Relaxed structures from a DFT study of TiCl4 adsorbed on hydroxylated monoclinic HfO2(001), with 7.6 bridging OH per nm²

They can include metastable forms and reference structures, such as a clean host or a free molecule. Learned potentials proposed many of the starting structures, and made any amorphous part.

A slab (Cl4H16Hf32O72Ti), relaxed in r2SCAN+rVV10 with the first 36 atoms held:
125
Lattice="10.179 0 0 0 10.3684 0 0 0 32" pbc="T T F"
H 3.292 1.962 5
H 8.381 1.962 5.001
H 3.289 7.146 5
H 8.379 7.145 5
O 3.831 1.323 5.473
O 8.92 1.323 5.473
O 3.829 6.508 5.472
O 8.919 6.507 5.472
H 0.565 0.193 5.641
H 5.654 0.192 5.641
H 0.564 5.377 5.64
H 5.653 5.374 5.643
O 4.339 3.885 5.775
O 9.429 3.885 5.775
O 4.34 9.069 5.774
O 9.429 9.069 5.774
O 1.188 0.791 6.1
O 6.277 0.791 6.099
O 1.187 5.975 6.099
O 6.276 5.973 6.1
Hf 2.993 4.966 6.691
Hf 8.083 4.966 6.691
Hf 2.994 10.15 6.691
Hf 8.083 10.15 6.691
Hf 5.069 2.405 6.925
Hf 10.159 2.406 6.925
Hf 5.069 7.59 6.924
Hf 10.158 7.59 6.924
O 1.733 3.438 7.218
O 6.823 3.437 7.218
O 1.733 8.621 7.218
O 6.823 8.621 7.218
O 3.591 1.225 8.029
O 8.681 1.225 8.029
O 3.591 6.409 8.028
O 8.681 6.409 8.028
O 4.034 3.884 8.307
O 9.123 3.885 8.306
O 4.037 9.071 8.315
O 9.121 9.072 8.321
O 0.81 1.648 8.842
O 5.91 1.635 8.83
O 0.815 6.833 8.833
O 5.908 6.824 8.821
Hf 2.464 2.771 9.199
Hf 7.555 2.768 9.2
Hf 2.461 7.961 9.205
Hf 7.546 7.959 9.204
Hf 4.694 5.405 9.645
Hf 9.79 5.4 9.644
Hf 4.707 0.216 9.659
Hf 9.794 0.216 9.668
O 6.376 4.246 9.941
O 1.3 4.261 9.933
O 1.308 9.456 9.942
O 6.39 9.442 9.964
O 3.134 1.327 10.603
O 8.213 1.328 10.626
O 3.128 6.513 10.595
O 8.221 6.513 10.585
O 3.616 3.839 10.868
O 8.706 3.836 10.859
O 3.632 9.028 10.886
O 8.709 9.033 10.9
O 0.358 0.89 11.549
O 5.465 0.917 11.532
O 0.356 6.079 11.518
O 5.468 6.112 11.488
Hf 2.048 4.943 11.811
Hf 7.148 4.965 11.786
Hf 2.071 10.131 11.839
Hf 7.147 10.136 11.849
Hf 4.252 2.381 12.266
Hf 9.361 2.388 12.276
Hf 4.295 7.576 12.272
Hf 9.402 7.588 12.265
O 0.83 3.507 12.607
O 5.905 3.555 12.64
O 0.906 8.654 12.579
O 5.98 8.677 12.624
O 7.819 6.465 13.147
O 2.697 1.283 13.181
O 2.721 6.46 13.158
O 7.757 1.282 13.257
O 3.143 3.939 13.421
O 8.238 3.954 13.395
O 3.201 9.142 13.474
O 8.307 9.143 13.507
O 4.978 1.75 14.23
O 5.06 6.822 14.186
O 10.115 6.925 14.223
O 10.028 1.77 14.251
Hf 1.64 2.761 14.547
Hf 6.692 2.823 14.466
Hf 1.709 7.922 14.512
Hf 6.782 7.897 14.51
Hf 8.872 5.389 14.745
Hf 3.747 5.365 14.781
Hf 3.713 0.247 14.892
Hf 8.851 0.232 14.868
O 5.439 9.343 15.249
O 0.439 9.528 15.192
O 0.511 4.439 15.316
O 5.566 4.397 15.384
O 2.241 1.264 15.684
H 6.209 5.047 15.738
O 2.425 6.462 15.708
O 7.55 6.468 15.715
O 7.248 1.258 15.808
O 8.064 3.757 15.83
H 1.137 5.05 15.758
H 1.008 10.079 15.768
O 2.945 3.793 15.958
O 2.79 9.034 16.024
O 7.838 9.109 16.084
H 5.766 9.573 16.126
H 3.42 3.192 16.541
H 3.26 8.426 16.598
H 8.32 8.511 16.665
H 7.977 3.694 16.79
Cl 9.571 0.919 17.429
Cl 4.79 0.977 17.39
Ti 7.207 0.952 17.618
Cl 7.175 2.843 18.771
Cl 7.099 9.628 19.063

A slab (Cl4H16Hf32O72Ti), relaxed in r2SCAN+rVV10 with the first 36 atoms held:
125
Lattice="10.179 0 0 0 10.3684 0 0 0 32" pbc="T T F"
H 3.292 1.962 5
H 8.381 1.962 5.001
H 3.289 7.146 5
H 8.379 7.145 5
O 3.831 1.323 5.473
O 8.92 1.323 5.473
O 3.829 6.508 5.472
O 8.919 6.507 5.472
H 0.565 0.193 5.641
H 5.654 0.192 5.641
H 0.564 5.377 5.64
H 5.653 5.374 5.643
O 4.339 3.885 5.775
O 9.429 3.885 5.775
O 4.34 9.069 5.774
O 9.429 9.069 5.774
O 1.188 0.791 6.1
O 6.277 0.791 6.099
O 1.187 5.975 6.099
O 6.276 5.973 6.1
Hf 2.993 4.966 6.691
Hf 8.083 4.966 6.691
Hf 2.994 10.15 6.691
Hf 8.083 10.15 6.691
Hf 5.069 2.405 6.925
Hf 10.159 2.406 6.925
Hf 5.069 7.59 6.924
Hf 10.158 7.59 6.924
O 1.733 3.438 7.218
O 6.823 3.437 7.218
O 1.733 8.621 7.218
O 6.823 8.621 7.218
O 3.591 1.225 8.029
O 8.681 1.225 8.029
O 3.591 6.409 8.028
O 8.681 6.409 8.028
O 4.034 3.883 8.308
O 9.123 3.884 8.307
O 4.037 9.071 8.315
O 9.12 9.071 8.325
O 0.813 1.644 8.839
O 5.91 1.635 8.829
O 0.818 6.83 8.826
O 5.91 6.822 8.82
Hf 2.464 2.77 9.2
Hf 7.554 2.769 9.2
Hf 2.46 7.961 9.204
Hf 7.545 7.96 9.207
Hf 4.695 5.404 9.644
Hf 9.79 5.403 9.643
Hf 4.707 0.217 9.659
Hf 9.794 0.218 9.668
O 6.376 4.244 9.946
O 1.297 4.258 9.935
O 1.303 9.451 9.946
O 6.391 9.444 9.965
O 3.135 1.327 10.604
O 8.214 1.332 10.622
O 3.132 6.514 10.592
O 8.221 6.516 10.59
O 3.616 3.84 10.872
O 8.705 3.843 10.863
O 3.631 9.03 10.886
O 8.707 9.038 10.915
O 0.364 0.903 11.541
O 5.469 0.921 11.53
O 0.367 6.095 11.504
O 5.471 6.115 11.483
Hf 2.049 4.944 11.81
Hf 7.146 4.963 11.795
Hf 2.068 10.132 11.839
Hf 7.148 10.139 11.854
Hf 4.254 2.38 12.271
Hf 9.365 2.396 12.272
Hf 4.298 7.576 12.266
Hf 9.397 7.579 12.271
O 0.828 3.523 12.614
O 5.903 3.555 12.648
O 0.886 8.675 12.592
O 5.98 8.683 12.623
O 2.695 1.281 13.183
O 7.772 1.282 13.243
O 2.728 6.458 13.152
O 7.811 6.462 13.158
O 3.145 3.936 13.428
O 8.238 3.954 13.408
O 3.193 9.136 13.472
O 8.3 9.13 13.55
O 4.984 1.74 14.233
O 10.045 1.767 14.239
O 5.079 6.805 14.17
O 10.136 6.886 14.194
Hf 6.699 2.816 14.476
Hf 1.709 7.915 14.503
Hf 6.768 7.91 14.516
Hf 1.645 2.774 14.555
Hf 3.751 5.368 14.78
Hf 8.866 5.399 14.763
Hf 3.7 0.251 14.891
Hf 8.871 0.251 14.867
O 5.397 9.306 15.235
O 0.4 9.461 15.225
O 0.495 4.429 15.338
O 5.553 4.378 15.396
O 2.276 1.306 15.699
O 2.443 6.476 15.705
O 7.604 6.554 15.736
O 7.279 1.266 15.783
H 1.122 5.023 15.799
H 6.188 4.979 15.826
O 8.035 3.785 15.854
H 0.93 9.903 15.914
O 2.93 3.825 15.974
O 2.751 9.05 16.027
H 5.646 9.505 16.146
O 7.771 9.234 16.205
H 3.4 3.206 16.541
H 3.212 8.447 16.614
H 8.241 8.578 16.738
H 8.012 3.612 16.805
Cl 4.838 0.794 17.416
Cl 9.642 0.914 17.39
Ti 7.264 0.738 17.568
Cl 7.216 2.637 18.741
Cl 7.236 9.506 19.136

A slab (Cl4H16Hf32O72Ti), relaxed in r2SCAN+rVV10 with the first 36 atoms held:
125
Lattice="10.179 0 0 0 10.3684 0 0 0 32" pbc="T T F"
H 3.292 1.962 5
H 8.381 1.962 5.001
H 3.289 7.146 5
H 8.379 7.145 5
O 3.831 1.323 5.473
O 8.92 1.323 5.473
O 3.829 6.508 5.472
O 8.919 6.507 5.472
H 0.565 0.193 5.641
H 5.654 0.192 5.641
H 0.564 5.377 5.64
H 5.653 5.374 5.643
O 4.339 3.885 5.775
O 9.429 3.885 5.775
O 4.34 9.069 5.774
O 9.429 9.069 5.774
O 1.188 0.791 6.1
O 6.277 0.791 6.099
O 1.187 5.975 6.099
O 6.276 5.973 6.1
Hf 2.993 4.966 6.691
Hf 8.083 4.966 6.691
Hf 2.994 10.15 6.691
Hf 8.083 10.15 6.691
Hf 5.069 2.405 6.925
Hf 10.159 2.406 6.925
Hf 5.069 7.59 6.924
Hf 10.158 7.59 6.924
O 1.733 3.438 7.218
O 6.823 3.437 7.218
O 1.733 8.621 7.218
O 6.823 8.621 7.218
O 3.591 1.225 8.029
O 8.681 1.225 8.029
O 3.591 6.409 8.028
O 8.681 6.409 8.028
O 4.034 3.884 8.307
O 9.123 3.885 8.306
O 4.037 9.071 8.315
O 9.121 9.072 8.32
O 0.81 1.648 8.842
O 5.91 1.635 8.831
O 0.815 6.833 8.834
O 5.908 6.824 8.822
Hf 2.464 2.771 9.199
Hf 7.555 2.767 9.2
Hf 2.461 7.961 9.206
Hf 7.547 7.959 9.204
Hf 4.693 5.405 9.645
Hf 9.79 5.399 9.644
Hf 4.707 0.215 9.659
Hf 9.795 0.216 9.668
O 6.376 4.247 9.94
O 1.3 4.261 9.934
O 1.308 9.457 9.942
O 6.39 9.442 9.964
O 3.134 1.327 10.603
O 8.212 1.327 10.627
O 3.127 6.513 10.595
O 8.221 6.513 10.585
O 3.616 3.839 10.867
O 8.706 3.835 10.858
O 3.631 9.028 10.887
O 8.71 9.032 10.897
O 0.357 0.889 11.549
O 5.465 0.917 11.532
O 0.355 6.077 11.521
O 5.467 6.111 11.49
Hf 2.048 4.943 11.811
Hf 7.149 4.965 11.784
Hf 2.072 10.132 11.84
Hf 7.147 10.135 11.849
Hf 4.252 2.381 12.265
Hf 9.36 2.386 12.278
Hf 4.294 7.576 12.273
Hf 9.403 7.59 12.264
O 0.83 3.505 12.607
O 5.905 3.554 12.639
O 0.909 8.652 12.578
O 5.98 8.675 12.623
O 7.821 6.466 13.146
O 2.698 1.284 13.181
O 2.719 6.46 13.159
O 7.755 1.282 13.26
O 3.142 3.939 13.42
O 8.239 3.953 13.393
O 3.202 9.143 13.475
O 8.308 9.147 13.498
O 4.978 1.751 14.228
O 5.056 6.827 14.189
O 10.111 6.932 14.228
O 10.026 1.77 14.252
Hf 1.639 2.758 14.545
Hf 6.692 2.823 14.464
Hf 1.708 7.925 14.516
Hf 6.784 7.893 14.507
Hf 8.872 5.388 14.742
Hf 3.745 5.365 14.781
Hf 3.717 0.247 14.893
Hf 8.849 0.228 14.871
O 0.447 9.541 15.189
O 0.512 4.439 15.313
O 5.452 9.353 15.253
O 5.566 4.399 15.38
O 2.236 1.256 15.681
H 6.21 5.055 15.725
O 2.422 6.46 15.709
O 7.539 6.453 15.711
H 1.022 10.111 15.744
O 7.244 1.256 15.814
O 8.066 3.753 15.828
H 1.138 5.051 15.755
O 2.945 3.788 15.955
O 2.8 9.031 16.025
O 7.86 9.081 16.06
H 5.8 9.594 16.119
H 3.424 3.191 16.538
H 3.275 8.42 16.592
H 8.336 8.491 16.652
H 7.964 3.716 16.787
Cl 9.556 0.928 17.439
Cl 4.781 1.028 17.385
Ti 7.196 1.008 17.629
Cl 7.17 2.901 18.779
Cl 7.068 9.659 19.039

A slab (Cl4H16Hf32O72Ti), relaxed in r2SCAN+rVV10 with the first 36 atoms held:
125
Lattice="10.179 0 0 0 10.3684 0 0 0 32" pbc="T T F"
H 3.292 1.962 5
H 8.381 1.962 5.001
H 3.289 7.146 5
H 8.379 7.145 5
O 3.831 1.323 5.473
O 8.92 1.323 5.473
O 3.829 6.508 5.472
O 8.919 6.507 5.472
H 0.565 0.193 5.641
H 5.654 0.192 5.641
H 0.564 5.377 5.64
H 5.653 5.374 5.643
O 4.339 3.885 5.775
O 9.429 3.885 5.775
O 4.34 9.069 5.774
O 9.429 9.069 5.774
O 1.188 0.791 6.1
O 6.277 0.791 6.099
O 1.187 5.975 6.099
O 6.276 5.973 6.1
Hf 2.993 4.966 6.691
Hf 8.083 4.966 6.691
Hf 2.994 10.15 6.691
Hf 8.083 10.15 6.691
Hf 5.069 2.405 6.925
Hf 10.159 2.406 6.925
Hf 5.069 7.59 6.924
Hf 10.158 7.59 6.924
O 1.733 3.438 7.218
O 6.823 3.437 7.218
O 1.733 8.621 7.218
O 6.823 8.621 7.218
O 3.591 1.225 8.029
O 8.681 1.225 8.029
O 3.591 6.409 8.028
O 8.681 6.409 8.028
O 4.033 3.885 8.306
O 9.123 3.885 8.309
O 4.029 9.069 8.325
O 9.129 9.07 8.313
O 0.822 1.637 8.83
O 5.905 1.638 8.829
O 0.819 6.822 8.829
O 5.909 6.825 8.819
Hf 2.464 2.772 9.2
Hf 7.552 2.77 9.197
Hf 2.456 7.957 9.211
Hf 7.55 7.958 9.199
Hf 4.698 5.408 9.648
Hf 9.78 5.403 9.649
Hf 4.703 0.219 9.662
Hf 9.807 0.213 9.66
O 6.38 4.254 9.94
O 6.387 9.441 9.946
O 1.276 4.238 9.955
O 1.313 9.444 9.968
O 3.123 1.331 10.626
O 8.235 1.325 10.594
O 3.122 6.515 10.603
O 8.22 6.518 10.588
O 3.609 3.849 10.854
O 8.699 3.84 10.87
O 3.631 9.038 10.923
O 8.722 9.03 10.877
O 0.384 0.904 11.541
O 5.464 0.922 11.512
O 0.362 6.097 11.51
O 5.463 6.12 11.493
Hf 2.046 4.958 11.8
Hf 7.139 4.958 11.807
Hf 7.147 10.127 11.825
Hf 2.083 10.125 11.867
Hf 4.267 2.392 12.257
Hf 9.344 2.374 12.256
Hf 4.299 7.581 12.297
Hf 9.396 7.599 12.265
O 5.888 3.571 12.626
O 0.926 8.651 12.613
O 5.957 8.688 12.618
O 0.807 3.541 12.664
O 7.768 1.295 13.154
O 2.704 6.46 13.182
O 7.842 6.462 13.151
O 2.676 1.28 13.269
O 3.129 3.944 13.391
O 8.233 3.946 13.425
O 8.27 9.142 13.44
O 3.218 9.132 13.59
O 10.059 1.712 14.218
O 4.976 1.755 14.155
O 5.063 6.826 14.183
O 10.14 6.883 14.228
Hf 1.61 2.772 14.485
Hf 6.719 2.807 14.54
Hf 1.713 7.831 14.547
Hf 6.809 7.882 14.504
H 0.901 10.353 14.566
Hf 3.803 5.322 14.772
Hf 8.864 5.365 14.789
Hf 8.691 0.273 14.866
Hf 3.868 0.293 14.955
O 0.518 9.629 15.091
O 5.521 9.4 15.288
O 0.518 4.388 15.367
O 5.582 4.402 15.415
O 7.277 1.302 15.645
O 7.497 6.416 15.693
O 2.564 6.46 15.745
O 2.091 1.103 15.809
H 6.226 5.021 15.825
O 2.975 3.644 15.869
O 8.062 3.8 15.948
H 1.123 4.922 15.912
O 7.964 9 15.959
H 6.01 9.846 16.005
O 2.82 9.072 16.18
H 3.458 3.092 16.508
H 8.482 3.21 16.581
H 8.489 8.493 16.595
H 3.247 8.406 16.736
Ti 1.362 10.21 17.002
Cl 4.688 1.221 17.14
Cl 9.598 1.043 17.337
Cl 0.382 8.079 17.456
Cl 2.161 0.122 19.017
